Relaxed structures from a DFT study of N on O's site in amorphous In-Ga-Zn oxide (In:Ga:Zn = 10:1:1)

They can include metastable forms and reference structures, such as a clean host or a free molecule. Learned potentials proposed many of the starting structures, and made any amorphous part.

A periodic cell (Ga6In60O105Zn6), relaxed in HSE06:
177
Lattice="13.3139 0 0 0 13.3139 0 0 0 13.3139" pbc="T T T"
In 6.33 3.399 0.162
Zn 11.169 5.3 0.328
In 6.359 6.615 0.428
In 6.792 9.599 0.388
O 1.999 2.332 0.601
O 8.68 10.57 0.567
O 6.185 11.559 0.827
In 8.184 12.592 0.754
O 4.849 2.163 0.942
O 10.041 0.141 0.967
In 3.061 9.226 0.997
In 10.291 9.423 0.972
In 13.172 11.263 1.031
O 5.087 5.086 1.153
In 1.549 6.25 1.216
O 5.194 8.423 1.196
O 9.73 3.001 1.558
In 3.376 3.681 1.576
Ga 8.655 4.607 1.665
In 0.378 1.557 1.773
O 13.133 7.331 1.95
O 10.293 5.503 1.968
O 1.334 10.272 2.107
O 11.429 10.784 2.195
O 12.984 13.018 2.161
O 7.139 3.476 2.263
O 7.556 6.109 2.305
O 7.137 0.221 2.383
O 1.902 4.829 2.621
O 2.743 7.809 2.554
In 5.32 12.118 2.569
O 3.921 10.543 2.674
In 10.964 12.8 2.735
In 5.798 1.933 2.89
O 9.879 8.58 2.893
O 12.298 2.69 3.018
In 11.321 7.005 3.011
O 4.331 0.467 3.186
Ga 10.461 2.688 3.194
In 5.917 5.054 3.197
In 4.842 8.469 3.378
O 6.91 8.726 3.432
O 1.586 1.873 3.503
O 4.383 3.607 3.46
In 0.913 8.365 3.554
Ga 2.347 10.929 3.576
O 10.026 0.977 3.919
In 8.327 7.116 3.935
O 9.21 11.461 3.899
O 4.709 6.493 4.239
In 10.986 10.13 4.201
In 7.948 0.021 4.338
Ga 2.969 0.953 4.274
In 2.94 5.454 4.289
O 12.314 8.445 4.29
O 6.337 11.75 4.4
O 2.127 12.552 4.445
In 0.266 3.063 4.628
O 9.679 3.646 4.56
In 7.784 10.145 4.626
O 6.757 1.813 4.744
O 10.236 6.39 4.657
O 11.776 12.22 4.763
O 1.612 9.862 4.87
O 7.085 5.341 4.99
Zn 7.843 3.486 5.204
O 1.746 7.055 5.151
O 4.48 9.517 5.201
In 0.343 12.709 5.421
O 1.753 4.276 5.484
O 12.462 4.578 5.598
O 8.517 8.369 5.623
O 12.928 1.334 5.832
In 10.717 0.486 5.93
O 3.526 1.59 5.855
Ga 10.656 4.45 5.916
In 2.975 8.531 6.218
In 5.277 11.216 6.196
O 8.742 13.303 6.248
In 10.538 7.663 6.317
O 11.064 9.751 6.258
In 0.534 5.879 6.523
In 5.54 1.944 6.573
In 5.725 5.701 6.608
Zn 2.841 3.237 6.723
O 7.223 10.496 6.731
O 4.661 3.97 6.771
O 7.368 3.084 7.036
In 13.002 9.579 6.997
O 10.678 2.795 7.063
O 10.113 5.685 7.117
O 12.568 7.464 7.141
O 5.846 13.091 7.071
O 4.347 7.227 7.211
O 0.368 11.652 7.235
In 7.593 8.572 7.524
O 1.638 9.185 7.653
In 12.558 2.099 7.827
O 11.258 0.301 7.919
O 2.058 5.855 7.922
O 4.184 10.714 7.879
In 7.814 12.392 7.86
O 1.212 2.941 7.952
O 7.14 6.515 7.979
O 9.539 8.149 8.235
In 8.848 2.641 8.312
In 2.187 11.084 8.432
O 2.697 13.099 8.49
O 4.706 1.787 8.554
Zn 12.716 12.541 8.651
In 9.165 6.092 8.839
Ga 3.444 6.727 8.817
O 12.778 5.387 8.957
O 12.126 9.526 9.036
In 4.761 13.062 9.009
Zn 10.208 9.797 9.092
O 9.264 11.486 9.137
O 8.508 0.792 9.201
In 12.401 7.421 9.303
In 2.096 1.542 9.399
O 6.769 8.843 9.42
O 0.037 0.983 9.451
In 1.361 4.617 9.474
O 4.806 5.503 9.481
O 6.518 11.819 9.454
O 9.714 4.073 9.577
In 5.075 3.397 9.72
In 5.096 10.034 9.743
O 3.819 8.35 9.806
Zn 10.271 13.192 9.779
O 7.168 3.161 10.028
In 6.22 6.941 10.079
O 2.916 3.379 10.157
O 1.418 10.601 10.33
O 10.78 6.599 10.399
O 11.942 12.126 10.361
In 11.568 4.548 10.494
O 2.361 6.314 10.524
O 4.053 11.684 10.518
O 8.109 6.199 10.681
O 0.058 3.565 10.842
In 8.02 10.884 10.798
In 7.352 1.166 10.927
O 0.071 8.198 11.019
O 9.574 9.518 11.01
In 12.73 10.353 11.012
O 5.319 0.752 11.186
In 2.221 8.489 11.172
O 10.793 1.125 11.28
O 2.03 0.798 11.377
In 8.489 4.163 11.391
In 12.835 0.574 11.512
In 3.794 5.308 11.692
In 9.361 7.614 11.732
O 6.228 10.219 11.731
In 2.347 11.943 11.817
O 4.898 3.493 11.897
O 5.318 6.68 11.938
O 7.697 12.668 12.004
In 5.415 12.14 12.181
O 10.483 4.108 12.255
O 8.07 2.307 12.537
O 3.019 10.005 12.463
O 0.354 12.171 12.542
In 3.675 1.481 12.558
In 0.707 3.629 12.76
In 12.858 7.745 13.026
In 10.307 1.963 13.122
O 7.85 7.926 13.148
O 12.24 9.819 13.058
O 2.47 4.825 13.211
O 13.054 5.484 13.242
O 1.705 7.827 13.201
O 3.721 12.795 13.219
O 12.631 1.99 13.258
O 7.799 4.927 13.265
O 10.777 7.528 13.309

A periodic cell (Ga6In60NO104Zn6, net moment 1 μB), relaxed in r2SCAN:
177
Lattice="13.3139 0 0 0 13.3139 0 0 0 13.3139" pbc="T T T"
O 10.841 7.51 0.024
In 6.249 3.412 0.12
O 2.324 4.693 0.266
Zn 11.088 5.37 0.251
In 6.768 9.659 0.344
In 6.511 6.68 0.366
O 1.851 2.155 0.625
O 8.653 10.598 0.629
O 6.167 11.641 0.726
In 8.155 12.631 0.66
O 10.051 0.096 0.927
O 5.067 5.209 0.917
O 4.735 2.214 0.98
In 2.97 9.357 0.956
In 10.221 9.351 0.983
O 5.17 8.47 1.107
In 13.193 11.2 1.108
O 9.632 2.935 1.567
Ga 8.629 4.573 1.645
In 1.833 6.279 1.617
In 0.247 1.424 1.778
O 10.313 5.393 1.941
O 13.204 7.161 1.95
In 3.003 3.305 1.983
O 7.054 3.546 2.198
O 1.331 10.215 2.221
O 11.409 10.679 2.183
O 7.1 0.286 2.317
O 7.585 6.141 2.25
In 5.234 12.202 2.446
O 12.959 12.912 2.352
O 3.882 10.613 2.533
O 2.707 7.975 2.615
In 10.86 12.698 2.738
In 5.82 1.977 2.886
O 9.831 8.508 2.903
O 12.339 2.681 3.004
O 1.948 4.824 3.04
In 11.286 6.888 2.992
In 5.856 5.154 3.075
Ga 10.492 2.674 3.155
O 4.337 0.538 3.26
In 4.736 8.506 3.3
O 1.714 1.947 3.447
O 4.449 3.598 3.483
O 6.78 8.687 3.547
In 0.86 8.362 3.694
Ga 2.446 10.793 3.804
O 9.161 11.477 3.791
O 9.998 0.973 3.882
O 4.634 6.537 4.024
In 8.253 7.097 3.998
In 10.954 10.046 4.197
In 7.921 0.034 4.26
O 12.217 8.239 4.316
O 6.263 11.74 4.282
Ga 2.961 0.919 4.393
N 9.671 3.647 4.548
O 2.209 12.518 4.538
O 10.15 6.289 4.649
In 7.749 10.175 4.569
In 0.296 3.039 4.691
O 6.804 1.887 4.755
In 3.232 5.202 4.757
O 11.647 12.133 4.753
O 7.045 5.433 4.922
O 1.017 10.134 4.922
O 3.868 9.789 4.959
Zn 7.85 3.618 5.126
O 1.846 7.12 5.269
In 0.278 12.515 5.311
O 12.478 4.619 5.539
O 8.641 8.466 5.579
O 12.874 1.238 5.765
O 1.732 4.187 5.758
In 10.682 0.429 5.902
Ga 10.687 4.452 5.92
O 3.479 1.643 5.962
In 5.141 11.265 6.059
O 8.677 13.279 6.174
O 4.498 4.165 6.344
In 10.647 7.645 6.271
O 11.123 9.749 6.252
In 5.522 2.014 6.457
In 3.064 8.512 6.465
In 0.57 5.873 6.552
O 7.077 10.475 6.634
In 5.997 5.493 6.854
In 13.105 9.631 6.908
O 5.733 13.07 6.942
O 10.54 2.723 7.012
O 7.264 3.49 7.008
Zn 2.801 3.176 7.073
O 12.664 7.499 7.138
O 10.328 5.71 7.166
O 4.54 7.234 7.183
O 0.354 11.716 7.263
In 7.719 8.639 7.489
O 4.105 10.482 7.699
In 12.371 1.96 7.849
O 1.651 9.23 7.787
In 7.698 12.401 7.761
O 11.203 0.153 7.913
O 0.867 2.899 8.005
O 2.106 5.98 8.026
O 7.374 6.585 7.991
O 9.658 8.199 8.217
In 8.733 2.781 8.303
In 2.2 11.218 8.389
O 2.786 13.242 8.359
O 5.397 1.825 8.517
Ga 3.654 6.612 8.782
Zn 12.67 12.366 8.803
In 9.357 6.146 8.878
O 9.154 11.435 8.998
In 4.779 13.216 9.006
O 8.434 0.83 9.063
O 12.895 5.444 9.065
O 5.123 5.451 9.123
O 12.194 9.569 9.06
Zn 10.292 9.867 9.057
O 3.078 3.235 9.184
In 12.537 7.488 9.292
In 1.831 1.478 9.379
O 6.847 8.924 9.391
O 6.425 11.831 9.381
In 1.451 4.598 9.503
O 13.165 0.849 9.58
O 9.829 4.111 9.578
In 5.066 10.03 9.599
Zn 10.137 13.156 9.686
In 5.113 3.424 9.757
O 3.909 8.232 9.795
In 6.34 6.965 10.023
O 7.239 3.235 10.059
O 1.085 11.261 10.144
O 10.901 6.674 10.426
O 3.951 11.652 10.383
O 11.662 12.032 10.476
In 11.738 4.621 10.641
O 2.666 6.019 10.685
O 8.212 6.256 10.704
In 7.968 10.807 10.681
O 0.255 3.452 10.847
In 7.377 1.165 10.864
O 0.288 8.205 11.019
O 9.633 9.584 10.992
O 5.307 0.769 11.143
In 12.741 10.33 11.056
O 10.537 1.121 11.24
In 2.395 8.169 11.247
O 2.154 0.895 11.331
In 8.551 4.195 11.376
In 12.527 0.454 11.577
In 9.471 7.675 11.706
O 6.155 10.187 11.667
In 2.248 12.035 11.749
O 4.686 3.467 11.848
O 5.431 6.672 11.863
O 7.683 12.625 11.888
In 5.379 12.127 12.059
O 10.469 4.046 12.262
In 3.862 5.379 12.322
O 2.694 9.987 12.343
In 3.678 1.468 12.604
O 7.938 2.27 12.573
O 12.827 5.458 12.744
O 0.303 12.291 12.683
In 0.611 3.59 12.845
In 10.195 1.962 13.121
In 13.009 7.631 13.057
O 12.395 9.719 13.076
O 7.811 4.917 13.234
O 7.98 8.034 13.162
O 3.7 12.732 13.184
O 12.482 1.953 13.264
O 1.931 7.583 13.272

A periodic cell (Ga6In60NO104Zn6, net moment 1 μB), relaxed in HSE06:
177
Lattice="13.3139 0 0 0 13.3139 0 0 0 13.3139" pbc="T T T"
O 10.835 7.586 0.015
In 6.249 3.422 0.123
O 2.328 4.716 0.244
Zn 11.088 5.387 0.25
In 6.742 9.668 0.322
In 6.51 6.683 0.37
O 1.836 2.188 0.632
O 8.612 10.602 0.659
O 6.146 11.649 0.731
In 8.133 12.629 0.664
O 10.002 0.117 0.947
O 5.084 5.205 0.904
O 4.736 2.222 0.965
In 10.136 9.334 1.031
In 2.957 9.379 0.955
O 5.183 8.478 1.115
In 13.191 11.211 1.072
O 9.665 2.96 1.588
Ga 8.63 4.581 1.645
In 1.835 6.295 1.599
In 0.241 1.446 1.779
O 10.292 5.447 1.923
O 13.205 7.15 1.938
In 3.013 3.322 1.958
O 11.392 10.673 2.138
O 7.057 3.537 2.193
O 1.337 10.252 2.194
O 7.103 0.268 2.34
O 7.577 6.135 2.266
O 12.915 12.931 2.274
O 3.889 10.614 2.541
In 5.259 12.183 2.48
O 2.704 7.997 2.601
In 10.853 12.687 2.713
In 5.825 1.968 2.881
O 9.821 8.514 2.937
O 12.341 2.671 3.035
O 1.992 4.844 3.004
In 11.286 6.9 2.999
In 5.86 5.144 3.07
Ga 10.495 2.656 3.185
O 4.35 0.528 3.251
In 4.742 8.5 3.295
O 1.709 1.951 3.451
O 4.458 3.588 3.455
O 6.773 8.672 3.595
In 0.874 8.372 3.674
Ga 2.449 10.802 3.788
O 9.178 11.454 3.821
O 10.013 0.946 3.897
O 4.621 6.524 3.986
In 8.245 7.078 4.021
In 10.979 10.042 4.175
In 7.926 0.019 4.274
O 12.24 8.265 4.265
O 6.284 11.724 4.301
Ga 2.969 0.923 4.373
O 2.199 12.529 4.516
N 9.693 3.636 4.591
O 10.159 6.314 4.648
In 7.767 10.153 4.587
In 0.291 3.011 4.716
In 3.244 5.178 4.73
O 11.688 12.109 4.722
O 6.8 1.869 4.755
O 7.032 5.422 4.926
O 1.043 10.131 4.897
O 3.894 9.784 4.967
Zn 7.845 3.608 5.144
O 1.839 7.12 5.251
In 0.299 12.498 5.325
O 12.489 4.586 5.591
O 8.618 8.44 5.604
O 1.737 4.187 5.73
O 12.869 1.209 5.771
In 10.701 0.34 5.893
O 3.495 1.642 5.941
Ga 10.707 4.416 5.991
In 5.172 11.243 6.08
O 11.141 9.722 6.222
O 8.695 13.248 6.175
O 4.503 4.17 6.325
In 10.623 7.641 6.281
In 3.062 8.494 6.429
In 5.525 1.995 6.458
In 0.587 5.88 6.526
O 7.095 10.463 6.645
In 5.987 5.487 6.858
In 13.097 9.607 6.914
O 5.751 13.058 6.948
O 7.26 3.468 7.024
O 10.552 2.749 7.085
Zn 2.806 3.181 7.061
O 12.654 7.478 7.137
O 10.287 5.72 7.165
O 4.505 7.216 7.182
O 0.349 11.695 7.259
In 7.7 8.623 7.503
O 1.661 9.244 7.729
O 4.116 10.51 7.715
In 12.372 1.946 7.845
In 7.708 12.405 7.77
O 11.214 0.147 7.901
O 0.864 2.876 8
O 2.077 5.972 8.033
O 7.36 6.569 7.995
O 9.635 8.204 8.221
In 8.724 2.793 8.33
In 2.205 11.214 8.362
O 2.791 13.231 8.368
O 5.361 1.821 8.511
Ga 3.629 6.609 8.789
Zn 12.684 12.376 8.804
In 9.348 6.158 8.89
O 9.156 11.454 9.011
In 4.785 13.205 9.003
O 8.436 0.847 9.084
O 5.106 5.449 9.127
O 12.876 5.439 9.099
O 12.187 9.544 9.058
Zn 10.278 9.859 9.091
O 3.064 3.242 9.178
In 12.529 7.47 9.294
In 1.838 1.474 9.367
O 6.79 8.894 9.376
O 6.431 11.826 9.371
In 1.434 4.591 9.502
O 13.169 0.858 9.589
O 9.805 4.133 9.596
In 5.049 10.025 9.608
In 5.101 3.419 9.748
Zn 10.149 13.156 9.696
O 3.872 8.239 9.793
In 6.33 6.945 10.022
O 7.225 3.241 10.071
O 1.123 11.247 10.128
O 10.882 6.69 10.432
O 3.976 11.66 10.392
O 11.693 12.016 10.473
In 11.723 4.635 10.658
O 2.671 6.011 10.68
O 8.204 6.27 10.711
In 7.95 10.846 10.677
In 7.377 1.179 10.878
O 0.242 3.48 10.862
O 0.301 8.181 10.994
O 9.565 9.586 10.987
In 12.789 10.319 11.021
O 5.324 0.769 11.14
O 2.192 0.908 11.307
O 10.55 1.095 11.279
In 2.392 8.165 11.258
In 8.539 4.207 11.382
In 12.531 0.45 11.582
In 9.453 7.692 11.711
O 6.16 10.21 11.662
In 2.26 12.043 11.735
O 4.699 3.469 11.838
O 5.432 6.672 11.866
O 7.676 12.639 11.9
In 5.375 12.139 12.06
O 10.456 4.057 12.264
In 3.873 5.369 12.302
O 2.715 9.988 12.341
In 3.69 1.47 12.592
O 7.943 2.293 12.571
O 0.335 12.334 12.674
In 0.608 3.613 12.846
O 12.819 5.481 12.752
O 12.505 9.736 13.021
In 10.201 1.972 13.137
In 13.009 7.654 13.053
O 7.808 4.923 13.239
O 7.973 8.043 13.184
O 3.697 12.747 13.156
O 12.482 1.979 13.27
O 1.921 7.603 13.272

A periodic cell (Ga6In60NO104Zn6, charge -1), relaxed in r2SCAN:
177
Lattice="13.3139 0 0 0 13.3139 0 0 0 13.3139" pbc="T T T"
O 10.859 7.531 0.037
In 6.361 3.412 0.209
Zn 11.03 5.311 0.247
O 2.35 4.707 0.273
In 6.614 6.606 0.377
In 6.757 9.64 0.376
O 8.642 10.614 0.576
O 1.875 2.178 0.652
In 8.155 12.647 0.678
O 6.172 11.636 0.756
O 10.058 0.095 0.95
In 10.226 9.404 0.936
O 4.782 2.247 1.012
O 5.089 5.25 0.996
In 3.005 9.38 0.978
O 5.151 8.503 1.147
In 13.22 11.205 1.132
O 9.738 2.927 1.619
In 1.896 6.298 1.629
In 0.274 1.43 1.797
O 13.277 7.204 1.93
In 3.037 3.325 2.008
O 10.452 5.45 1.98
O 11.411 10.715 2.16
O 7.097 0.291 2.341
O 7.096 3.539 2.286
O 7.688 6.087 2.317
O 1.351 10.229 2.258
Ga 8.854 4.477 2.35
O 12.99 12.917 2.375
In 5.236 12.228 2.462
O 2.737 7.993 2.638
O 3.886 10.646 2.573
In 10.889 12.716 2.753
In 5.83 1.992 2.944
In 11.334 7.046 2.886
O 9.815 8.585 2.87
O 12.338 2.578 3.087
O 1.989 4.851 3.053
In 5.885 5.17 3.125
O 4.331 0.56 3.28
Ga 10.5 2.561 3.259
In 4.747 8.514 3.329
O 1.721 1.979 3.476
O 4.464 3.612 3.528
O 6.791 8.737 3.543
In 0.905 8.388 3.704
Ga 2.46 10.818 3.839
O 9.154 11.461 3.783
O 9.97 0.902 3.949
In 8.239 7.178 4.009
O 4.648 6.551 4.073
N 9.502 3.845 4.198
O 12.253 8.357 4.246
In 10.943 10.089 4.192
In 7.916 0.017 4.285
O 6.244 11.756 4.316
Ga 2.956 0.941 4.414
O 10.224 6.524 4.603
In 7.735 10.214 4.621
O 2.211 12.538 4.574
O 6.801 1.842 4.815
In 0.257 3.021 4.75
In 3.219 5.216 4.794
O 11.661 12.142 4.772
O 7.075 5.478 4.973
O 3.884 9.783 4.993
O 1.074 10.129 4.977
Zn 7.908 3.559 5.209
O 1.835 7.114 5.293
O 12.408 4.676 5.427
Ga 10.555 4.823 5.423
In 0.28 12.543 5.361
O 8.621 8.509 5.616
O 12.9 1.23 5.826
O 1.686 4.194 5.79
In 10.638 0.402 5.996
O 3.469 1.657 5.99
In 5.116 11.274 6.091
O 8.656 13.134 6.193
In 10.626 7.731 6.331
O 11.139 9.79 6.259
O 4.47 4.191 6.369
In 5.509 2.007 6.495
In 3.051 8.505 6.496
In 0.516 5.859 6.561
O 7.031 10.46 6.678
In 5.996 5.506 6.854
In 13.123 9.649 6.906
O 10.458 2.449 6.997
O 7.243 3.471 7.035
O 10.221 5.689 7.015
O 5.704 13.064 6.994
Zn 2.782 3.184 7.096
O 12.645 7.514 7.135
O 4.54 7.243 7.218
O 0.385 11.711 7.295
In 7.694 8.637 7.53
O 4.095 10.476 7.735
O 1.641 9.215 7.832
In 7.671 12.372 7.817
In 12.321 1.922 7.889
O 11.246 0.016 7.97
O 0.821 2.888 8.033
O 2.098 6.003 8.032
O 7.365 6.588 8.008
O 9.649 8.198 8.246
In 8.76 2.735 8.286
In 2.208 11.214 8.425
O 2.771 13.249 8.401
O 5.373 1.829 8.549
In 9.378 6.107 8.816
Ga 3.655 6.607 8.813
Zn 12.721 12.336 8.884
O 12.899 5.447 9.024
O 9.131 11.393 9.047
O 8.434 0.787 9.08
O 12.202 9.568 9.082
Zn 10.3 9.857 9.113
In 4.764 13.224 9.054
O 3.073 3.244 9.182
O 5.13 5.449 9.157
In 12.574 7.493 9.299
In 1.808 1.495 9.408
O 6.852 8.923 9.438
O 6.405 11.819 9.431
O 9.853 4.104 9.539
In 1.461 4.614 9.507
O 13.149 0.853 9.645
In 5.068 10.032 9.634
Zn 10.146 13.116 9.704
In 5.12 3.423 9.792
O 3.907 8.244 9.811
O 7.263 3.196 10.056
In 6.353 6.956 10.06
O 1.069 11.297 10.168
O 10.924 6.665 10.401
O 3.938 11.651 10.419
In 11.75 4.624 10.63
O 11.657 12.004 10.554
O 2.695 6.016 10.699
O 8.252 6.269 10.655
In 7.97 10.776 10.741
In 7.407 1.15 10.888
O 0.275 3.482 10.859
O 0.315 8.194 11.033
O 9.654 9.565 11.042
In 12.759 10.31 11.084
O 5.328 0.767 11.161
O 2.208 0.924 11.348
O 10.512 1.104 11.271
In 2.427 8.172 11.28
In 8.547 4.201 11.354
In 12.49 0.443 11.632
In 9.492 7.639 11.712
O 6.138 10.178 11.703
In 2.254 12.074 11.781
O 4.715 3.471 11.88
O 5.43 6.739 11.907
O 7.678 12.606 11.909
In 5.389 12.129 12.089
O 10.469 4.034 12.226
In 3.916 5.386 12.357
O 2.667 10.015 12.372
In 3.731 1.505 12.624
O 7.969 2.201 12.619
O 0.33 12.331 12.733
O 12.806 5.452 12.752
In 0.625 3.606 12.862
O 7.721 4.914 13.102
In 13.028 7.608 13.067
O 12.437 9.716 13.097
In 10.171 1.981 13.15
O 8 8.037 13.178
O 3.722 12.763 13.216
O 12.498 1.969 13.287
O 1.975 7.592 13.283

A periodic cell (Ga6In60NO104Zn6, charge -1), relaxed in HSE06:
177
Lattice="13.3139 0 0 0 13.3139 0 0 0 13.3139" pbc="T T T"
O 10.846 7.615 0.04
In 6.37 3.411 0.21
O 2.362 4.729 0.258
Zn 11.04 5.268 0.27
In 6.63 6.588 0.363
In 6.718 9.643 0.356
O 8.589 10.61 0.621
O 1.859 2.211 0.66
In 8.127 12.637 0.686
O 6.141 11.643 0.761
O 10.003 0.108 0.976
O 4.786 2.252 0.994
O 5.117 5.247 0.981
In 2.992 9.402 0.984
In 10.137 9.388 0.998
In 13.21 11.215 1.101
O 5.129 8.542 1.162
O 9.774 2.951 1.621
In 1.894 6.312 1.614
In 0.265 1.451 1.796
O 13.274 7.191 1.928
In 3.042 3.338 1.986
O 10.428 5.494 1.975
O 11.387 10.713 2.126
O 1.344 10.263 2.238
O 7.103 3.525 2.284
O 7.689 6.074 2.334
O 12.941 12.937 2.3
O 7.095 0.27 2.364
Ga 8.863 4.477 2.374
In 5.256 12.206 2.5
O 2.727 8.012 2.629
O 3.871 10.663 2.594
In 10.879 12.712 2.744
In 5.829 1.981 2.935
In 11.335 7.059 2.892
O 9.802 8.584 2.915
O 2.021 4.866 3.025
O 12.34 2.577 3.107
In 5.886 5.16 3.111
O 4.338 0.547 3.277
Ga 10.503 2.556 3.27
In 4.744 8.511 3.331
O 1.715 1.984 3.477
O 4.472 3.603 3.495
O 6.782 8.713 3.588
In 0.914 8.391 3.688
Ga 2.438 10.838 3.824
O 9.169 11.442 3.821
O 9.978 0.893 3.957
O 4.636 6.537 4.03
In 8.231 7.157 4.033
N 9.512 3.847 4.211
O 12.268 8.386 4.2
In 10.968 10.101 4.184
In 7.92 0.003 4.298
O 6.269 11.735 4.333
Ga 2.957 0.945 4.398
O 10.241 6.535 4.61
In 7.753 10.186 4.63
O 2.172 12.556 4.557
O 6.793 1.825 4.807
In 0.257 3.017 4.761
In 3.226 5.202 4.77
O 11.683 12.15 4.761
O 7.058 5.47 4.974
O 3.925 9.771 5.01
O 1.116 10.098 4.966
Zn 7.896 3.554 5.205
O 1.834 7.105 5.277
O 12.415 4.67 5.448
Ga 10.567 4.839 5.426
In 0.276 12.568 5.393
O 8.609 8.478 5.637
O 12.901 1.237 5.836
O 1.69 4.196 5.772
In 10.637 0.4 6.005
O 3.489 1.659 5.97
In 5.153 11.242 6.112
O 11.166 9.768 6.237
O 8.663 13.137 6.2
O 4.47 4.209 6.344
In 10.613 7.734 6.347
In 5.521 1.975 6.494
In 0.534 5.869 6.541
In 3.048 8.491 6.459
O 7.062 10.448 6.684
In 5.983 5.506 6.852
In 13.129 9.632 6.91
O 10.462 2.424 7.033
O 7.243 3.44 7.036
O 10.204 5.699 7.016
O 5.724 13.046 6.997
Zn 2.798 3.194 7.084
O 12.643 7.5 7.138
O 4.509 7.231 7.218
O 0.39 11.695 7.289
In 7.682 8.62 7.541
O 1.659 9.229 7.784
O 4.111 10.509 7.757
In 7.687 12.373 7.823
In 12.326 1.913 7.896
O 11.27 0.01 7.963
O 0.815 2.876 8.042
O 2.072 6 8.043
O 7.357 6.571 8.003
O 9.634 8.201 8.25
In 8.756 2.733 8.293
In 2.219 11.213 8.4
O 2.78 13.241 8.409
O 5.34 1.822 8.539
In 9.373 6.112 8.821
Ga 3.634 6.61 8.821
Zn 12.742 12.342 8.889
In 4.773 13.208 9.049
O 8.438 0.795 9.098
O 12.885 5.444 9.06
O 12.199 9.544 9.086
Zn 10.292 9.848 9.148
O 9.137 11.408 9.059
O 3.064 3.252 9.172
O 5.118 5.449 9.16
In 12.566 7.478 9.304
In 1.821 1.492 9.397
O 6.798 8.892 9.419
O 6.415 11.809 9.419
O 9.834 4.114 9.538
In 1.448 4.609 9.508
In 5.051 10.023 9.646
O 13.161 0.86 9.656
Zn 10.166 13.11 9.709
In 5.114 3.418 9.777
O 3.869 8.251 9.817
O 7.253 3.192 10.059
In 6.35 6.935 10.056
O 1.106 11.286 10.151
O 10.908 6.675 10.409
O 3.963 11.659 10.428
In 11.739 4.638 10.643
O 11.692 11.986 10.552
O 2.7 6.007 10.7
O 8.251 6.281 10.656
In 7.951 10.809 10.733
In 7.406 1.155 10.895
O 0.265 3.517 10.877
O 0.323 8.167 11.018
O 9.583 9.563 11.037
In 12.81 10.299 11.057
O 5.345 0.763 11.153
O 2.239 0.938 11.327
O 10.532 1.072 11.305
In 8.542 4.202 11.342
In 2.419 8.166 11.297
In 12.504 0.439 11.636
In 9.48 7.652 11.722
O 6.141 10.195 11.696
In 2.266 12.081 11.77
O 4.723 3.467 11.863
O 5.436 6.731 11.905
O 7.668 12.612 11.923
In 5.384 12.138 12.09
O 10.459 4.031 12.216
In 3.93 5.372 12.337
O 2.686 10.017 12.375
In 3.746 1.508 12.605
O 7.978 2.211 12.61
O 0.36 12.366 12.726
O 12.797 5.467 12.782
In 0.626 3.625 12.865
O 7.712 4.907 13.078
In 13.018 7.629 13.073
O 12.545 9.73 13.052
In 10.168 1.973 13.158
O 7.984 8.043 13.199
O 3.718 12.782 13.185
O 12.499 1.99 13.289
O 1.957 7.611 13.289
